Relaxed crystal structures

SrGa12O19 (P63/mmc), relaxed in HSE06:
{"group": "P6_3/mmc", "cell": {"a": 5.798, "c": 22.796}, "sites": [["Sr", "2c", "1/3", "2/3", 0.25], ["Ga", "2a", 0, 0, 0], ["Ga", "2b", 0, 0, 0.25], ["Ga", "4f", "1/3", "2/3", 0.5272], ["Ga", "4f", "1/3", "2/3", 0.6899], ["Ga", "12k", 0.1682, 0.3364, 0.1095], ["O", "4e", 0, 0, 0.1497], ["O", "4f", "1/3", "2/3", 0.0553], ["O", "6h", 0.8178, 0.6356, 0.25], ["O", "12k", 0.1554, 0.3108, 0.5525], ["O", "12k", 0.4955, 0.991, 0.1501]]}

SrO (P63/mmc), relaxed in HSE06:
{"group": "P6_3/mmc", "cell": {"a": 3.546, "c": 6.196}, "sites": [["Sr", "2c", "1/3", "2/3", 0.25], ["O", "2a", 0, 0, 0]]}

SrO (P63/mmc), relaxed in HSE06:
{"group": "P6_3/mmc", "cell": {"a": 3.608, "c": 18.131}, "sites": [["Sr", "2b", 0, 0, 0.25], ["Sr", "4f", "1/3", "2/3", 0.0825], ["O", "2a", 0, 0, 0], ["O", "4f", "1/3", "2/3", 0.6649]]}

SrO (P63/mmc), relaxed in HSE06:
{"group": "P6_3/mmc", "cell": {"a": 3.623, "c": 30.118}, "sites": [["Sr", "2a", 0, 0, 0], ["Sr", "4f", "1/3", "2/3", 0.5991], ["Sr", "4f", "1/3", "2/3", 0.1984], ["O", "4f", "1/3", "2/3", 0.0496], ["O", "4e", 0, 0, 0.1487], ["O", "2d", "1/3", "2/3", 0.75]]}

SrO2 (I4/mmm), relaxed in HSE06:
{"group": "I4/mmm", "cell": {"a": 3.538, "c": 6.701}, "sites": [["Sr", "2a", 0, 0, 0], ["O", "4e", 0, 0, 0.3906]]}

SrO (P63/mmc), relaxed in HSE06:
{"group": "P6_3/mmc", "cell": {"a": 4.261, "c": 5.14}, "sites": [["Sr", "2c", "1/3", "2/3", 0.25], ["O", "2d", "1/3", "2/3", 0.75]]}
